Relaxed structures: Cmc21 ZrGeTe4(010) on Fd-3m La2Hf2O7(110)

2 cells of ZrGeTe4(010) on 1 of La2Hf2O7(110), with [100] along [1-10]; the film is strained by −3.2% and −5.0% in the plane and +4.4% along its normal. The learned potential PET-MAD placed the film on the substrate, for up to three pairs of terminations. DFT then relaxed up to 6 Å on each side of the interface, with the rest of the substrate held and the rest of the film rigid, and the same atoms of each slab alone.

The interface (12 Ge, 20 Hf, 20 La, 70 O, 48 Te and 12 Zr atoms), relaxed in r2SCAN+rVV10:
182
Lattice="7.5917 0 0 0 10.7363 0 0 0 60.48" pbc="T T F"
O 1.687 8.109 7.926
O 5.905 8.106 7.931
La 3.79 9.571 8.136
Hf 7.59 9.229 8.27
O 1.476 0.012 8.487
O 6.118 0.011 8.485
O 3.797 0.723 9.764
La 1.924 6.697 9.898
La 5.668 6.697 9.897
O 0 2.124 10.018
O 3.796 5.185 10.007
O 0.001 5.505 10.035
O 3.793 8.301 9.953
Hf 1.805 1.203 10.088
Hf 5.788 1.2 10.088
O 0.002 8.545 10.082
O 5.335 2.703 11.45
O 2.256 2.701 11.453
O 1.581 10.7 11.589
O 6.01 10.699 11.592
La 7.59 4.045 11.753
Hf 3.795 4.097 11.778
Hf 0 9.323 11.98
La 3.795 9.255 11.994
O 2.236 5.364 12.275
O 5.355 5.362 12.277
O 1.579 8.074 12.266
O 6.014 8.072 12.263
O 3.796 0 13.799
La 1.898 1.342 13.799
La 5.694 1.342 13.799
O 0 2.684 13.799
O 3.796 3.165 13.799
O 0 5.849 13.799
Hf 1.898 6.71 13.799
Hf 5.694 6.71 13.799
O 3.796 7.572 13.799
O 0 10.256 13.799
O 2.238 5.368 15.357
O 5.354 5.368 15.357
O 1.558 8.052 15.357
O 6.034 8.052 15.357
La 0 4.026 15.697
Hf 3.796 4.026 15.697
Hf 0 9.394 15.697
La 3.796 9.394 15.697
O 1.558 0 16.037
O 6.034 0 16.037
O 2.238 2.684 16.037
O 5.354 2.684 16.037
O 3.796 0.481 17.595
Hf 1.898 1.342 17.595
Hf 5.694 1.342 17.595
O 0 2.203 17.595
O 3.796 4.887 17.595
O 0 5.368 17.595
La 1.898 6.71 17.595
La 5.694 6.71 17.595
O 3.796 8.052 17.595
O 0 8.533 17.595
O 1.558 0 19.153
O 6.034 0 19.153
O 2.238 2.684 19.153
O 5.354 2.684 19.153
La 0 4.026 19.493
Hf 3.796 4.026 19.493
Hf 0 9.394 19.493
La 3.796 9.394 19.493
O 2.238 5.368 19.833
O 5.354 5.368 19.833
O 1.558 8.052 19.833
O 6.034 8.052 19.833
O 0 5.877 21.343
O 3.796 0.035 21.372
La 1.925 1.423 21.365
La 5.668 1.423 21.365
O 0 2.725 21.441
O 3.796 3.195 21.425
Hf 1.89 6.665 21.385
Hf 5.702 6.665 21.385
O 3.796 7.568 21.389
O 0 10.285 21.375
O 2.211 5.346 22.938
O 5.381 5.345 22.938
O 1.556 8.035 22.932
O 6.035 8.035 22.932
Hf 0 9.323 23.176
La 3.796 9.287 23.187
La 0 4.014 23.495
Hf 3.796 4.126 23.457
O 1.596 10.693 23.556
O 5.996 10.693 23.556
O 2.281 2.711 23.76
O 5.311 2.711 23.761
Hf 1.833 1.191 25.051
Hf 5.758 1.191 25.051
O 0 2.056 25.066
O 0 8.632 25.122
O 3.796 5.184 25.211
O 0 5.471 25.232
O 3.796 8.194 25.175
O 3.796 0.548 25.277
La 1.907 6.72 25.26
La 5.685 6.72 25.261
O 1.487 0.103 26.738
O 6.106 0.103 26.738
Hf 0 9.292 26.963
La 3.795 9.518 27.02
O 1.688 8.175 27.251
O 5.904 8.174 27.25
Te 1.895 2.895 27.969
Te 5.704 2.894 27.97
Te 1.906 5.375 29.177
Te 5.694 5.375 29.177
Te 0.003 0.277 29.738
Te 3.799 0.386 29.876
Zr 0.004 3.322 30.151
Zr 3.8 3.354 30.187
Te 0.004 7.844 31.427
Te 3.799 7.864 31.421
Ge 1.854 10.684 31.599
Ge 5.744 10.684 31.599
Ge 0.005 5.311 32.204
Ge 3.801 5.335 32.207
Te 1.883 2.517 32.288
Te 5.716 2.517 32.288
Zr 1.898 8.661 33.533
Zr 5.7 8.661 33.533
Te 1.903 5.671 34.037
Te 5.699 5.671 34.037
Te 0.002 0.005 34.39
Te 3.798 0.005 34.39
Te 0.004 8.363 35.767
Te 3.8 8.363 35.767
Te 0.002 2.992 36.428
Te 3.798 2.992 36.428
Te 0.002 5.372 37.805
Te 3.798 5.372 37.805
Te 1.901 0.292 38.154
Te 5.697 0.292 38.154
Zr 1.901 3.284 38.678
Zr 5.696 3.284 38.678
Te 1.901 7.85 39.9
Te 5.697 7.85 39.9
Ge 0.001 10.677 39.976
Ge 3.797 10.677 39.976
Ge 1.902 5.312 40.699
Ge 5.698 5.312 40.699
Te 0.002 2.479 40.779
Te 3.797 2.479 40.779
Zr 0.005 8.66 42
Zr 3.801 8.66 42
Te 0.005 5.671 42.519
Te 3.801 5.671 42.519
Te 1.9 0.005 42.873
Te 5.696 0.005 42.873
Te 1.902 8.363 44.249
Te 5.698 8.363 44.249
Te 1.9 2.992 44.911
Te 5.696 2.992 44.911
Te 1.9 5.372 46.287
Te 5.696 5.372 46.287
Te 0.003 0.292 46.636
Te 3.799 0.292 46.636
Zr 0.003 3.284 47.16
Zr 3.798 3.284 47.16
Te 0.007 7.81 48.376
Te 3.803 7.81 48.376
Ge 1.899 10.636 48.433
Ge 5.695 10.636 48.433
Te 1.897 2.437 49.236
Te 5.693 2.437 49.236
Ge 0.001 5.269 49.191
Ge 3.797 5.269 49.191
Zr 1.906 8.671 50.46
Zr 5.702 8.671 50.46
Te 1.898 5.626 51.004
Te 5.694 5.626 51.004
Te 0.006 0.025 51.353
Te 3.802 0.025 51.353
Te 0.009 8.333 52.654
Te 3.805 8.333 52.654

The strained slab of Cmc21 ZrGeTe4(010) alone (12 Ge, 48 Te and 12 Zr atoms), relaxed in r2SCAN+rVV10:
72
Lattice="7.5917 0 0 0 10.7363 0 0 0 38.4" pbc="T T F"
Te 1.904 2.969 6.867
Te 5.7 2.969 6.867
Te 1.904 5.375 8.17
Te 5.7 5.375 8.17
Te 0.006 0.255 8.509
Te 3.801 0.255 8.509
Zr 0.006 3.296 9.078
Zr 3.802 3.296 9.078
Te 0.004 7.824 10.291
Te 3.8 7.824 10.291
Ge 1.903 10.647 10.334
Ge 5.699 10.648 10.334
Ge 0.006 5.288 11.083
Ge 3.802 5.288 11.083
Te 1.904 2.443 11.16
Te 5.7 2.443 11.161
Zr 1.902 8.655 12.379
Zr 5.698 8.655 12.379
Te 1.904 5.656 12.893
Te 5.7 5.656 12.893
Te 0.003 10.726 13.246
Te 3.799 10.726 13.246
Te 0.005 8.347 14.623
Te 3.801 8.347 14.623
Te 0.003 2.976 15.284
Te 3.799 2.976 15.284
Te 0.003 5.357 16.66
Te 3.799 5.357 16.66
Te 1.902 0.277 17.01
Te 5.698 0.277 17.01
Zr 1.902 3.269 17.534
Zr 5.697 3.269 17.534
Te 1.902 7.835 18.756
Te 5.698 7.835 18.756
Ge 0.002 10.662 18.831
Ge 3.798 10.662 18.831
Te 0.003 2.464 19.635
Te 3.798 2.464 19.635
Ge 1.903 5.296 19.555
Ge 5.699 5.296 19.555
Zr 0.006 8.645 20.856
Zr 3.802 8.645 20.856
Te 0.006 5.656 21.375
Te 3.802 5.656 21.375
Te 1.901 10.726 21.728
Te 5.697 10.726 21.728
Te 1.903 8.347 23.105
Te 5.699 8.347 23.105
Te 1.901 2.976 23.767
Te 5.697 2.976 23.767
Te 1.901 5.357 25.143
Te 5.697 5.357 25.143
Te 0.004 0.277 25.492
Te 3.8 0.277 25.492
Zr 0.004 3.269 26.016
Zr 3.8 3.269 26.016
Te 0.009 7.795 27.232
Te 3.804 7.795 27.232
Ge 1.9 10.62 27.289
Ge 5.696 10.62 27.289
Ge 0.002 5.254 28.047
Ge 3.798 5.254 28.047
Te 1.898 2.421 28.092
Te 5.694 2.421 28.092
Zr 1.907 8.656 29.316
Zr 5.703 8.656 29.316
Te 1.899 5.611 29.86
Te 5.695 5.611 29.86
Te 0.007 0.01 30.209
Te 3.803 0.01 30.209
Te 0.011 8.318 31.51
Te 3.806 8.318 31.51
